Relaxed surfaces of MoRu3 (P-6m2)

Miller indices refer to the conventional cell with roughly a = 2.7 Å, c = 8.7 Å. A slab's termination, or an adsorbate's site, needn't be the most stable one. Unless it was free, the lattice is the bulk crystal's, which may come from another functional.

A (0001) slab (2 Mo and 6 Ru atoms), relaxed in r2SCAN with the first 4 atoms held:
8
Lattice="2.7285 0 0 -1.3643 2.363 0 0 0 29.8532" pbc="T T F"
Mo 0 0 11.639
Ru 0 1.575 13.865
Ru 0 0 15.988
Ru 0 1.575 18.112
Ru 0 0 7.367
Ru 0 1.575 9.398
Mo 0 0 20.401
Ru 0 1.575 22.459

A (10-10) slab (7 Mo and 21 Ru atoms), relaxed in r2SCAN with the first 12 atoms held:
28
Lattice="2.7285 0 0 0 8.6983 0 0 0 29.5454" pbc="T T F"
Mo 0 0 12.016
Ru 0 4.349 12.016
Ru 1.364 2.226 12.804
Ru 1.364 6.473 12.804
Mo 1.364 0 14.379
Ru 1.364 4.349 14.379
Ru 0 2.226 15.167
Ru 0 6.473 15.167
Mo 0 0 16.742
Ru 0 4.349 16.742
Ru 1.364 2.226 17.529
Ru 1.364 6.473 17.529
Mo 0 0 7.31
Ru 0 4.349 7.45
Ru 1.364 2.179 8.098
Ru 1.364 6.519 8.098
Mo 1.364 0 9.62
Ru 1.364 4.349 9.642
Ru 0 2.206 10.422
Ru 0 6.493 10.422
Mo 1.364 0 19.125
Ru 1.364 4.349 19.116
Ru 0 2.185 19.919
Ru 0 6.513 19.919
Ru 0 4.349 21.414
Mo 0 0 21.527
Ru 1.364 2.245 22.158
Ru 1.364 6.454 22.158

A (10-12) slab (7 Mo and 21 Ru atoms), relaxed in r2SCAN with the first 12 atoms held:
28
Lattice="2.7285 0 0 0 9.8993 0 0 0 27.4082" pbc="T T F"
Ru 1.364 3.055 11.443
Ru 0 8.095 11.491
Ru 1.364 0.437 11.813
Mo 0 5.387 11.813
Ru 0 1.927 13.519
Ru 1.364 6.967 13.568
Mo 1.364 4.259 13.889
Ru 0 9.209 13.889
Ru 1.364 0.799 15.595
Ru 0 5.839 15.644
Mo 0 3.131 15.966
Ru 1.364 8.08 15.966
Ru 1.364 5.406 7.417
Ru 0 0.45 7.45
Mo 0 7.709 7.585
Ru 1.364 2.676 7.74
Ru 0 4.221 9.391
Ru 1.364 9.218 9.401
Ru 0 1.568 9.708
Mo 1.364 6.538 9.661
Ru 0 9.589 17.749
Ru 1.364 4.702 17.757
Mo 1.364 1.97 18.032
Ru 0 6.933 18.054
Ru 0 3.527 19.726
Ru 1.364 8.468 19.681
Ru 1.364 5.793 20.018
Mo 0 0.86 20.112

A (20-21) slab (9 Mo and 27 Ru atoms), relaxed in r2SCAN with the first 14 atoms held:
36
Lattice="2.7285 0 0 1.3643 17.5564 0 0 0 25.0259" pbc="T T F"
Ru 2.729 1.781 10.711
Mo 1.364 8.301 10.802
Ru 2.729 5.99 11.283
Ru 1.364 12.611 11.388
Ru 2.729 10.401 11.882
Mo 1.364 16.92 11.973
Ru 2.729 14.609 12.454
Ru 2.729 3.674 12.558
Ru 1.364 1.463 13.053
Mo 2.729 7.983 13.144
Ru 1.364 5.672 13.625
Ru 2.729 12.293 13.729
Ru 1.364 10.083 14.224
Mo 2.729 16.602 14.314
Mo 0 0.003 7.346
Ru 2.729 15.34 7.886
Ru 2.729 4.285 8.035
Ru 1.364 2.054 8.412
Mo 2.729 8.613 8.513
Ru 1.364 6.341 8.984
Ru 2.729 12.894 9.121
Ru 1.364 10.685 9.559
Mo 2.729 17.193 9.599
Ru 1.364 14.933 10.138
Ru 1.364 3.976 10.213
Ru 1.364 14.358 14.828
Ru 1.364 3.35 14.894
Ru 2.728 1.129 15.403
Mo 1.364 7.675 15.539
Ru 2.729 5.363 15.882
Ru 1.364 12.001 16.009
Ru 2.729 9.807 16.449
Mo 1.364 16.258 16.693
Ru 2.728 13.975 17.046
Ru 2.728 3 17.108
Ru 1.364 0.843 17.615
